Relaxed structures: HfSeS on MoSeS

In the stack, the two sheets are strained by up to about 3% to share a cell.

The stack (Hf3Mo4S7Se7), relaxed in r2SCAN+rVV10:
21
Lattice="6.435 0 0 -3.2175 5.5729 0 0 0 23.5364" pbc="T T F"
Se 0 1.857 6.992
Se 3.217 1.857 6.992
Se -1.609 4.644 6.992
Se 1.609 4.644 6.992
Mo -0.001 0 8.693
Mo 3.218 0 8.693
Mo -1.609 2.787 8.693
Mo 1.608 2.785 8.693
S -0.004 1.858 10.224
S 3.218 1.858 10.227
S -1.607 4.648 10.218
S 1.609 4.64 10.221
S 4.6 0.173 13.554
S 1.383 2.028 13.553
S -1.835 3.883 13.557
Hf 0.31 0.17 14.928
Hf 3.528 2.028 14.928
Hf 0.31 3.885 14.928
Se 2.456 0.17 16.528
Se -0.761 2.028 16.528
Se 2.455 3.885 16.528
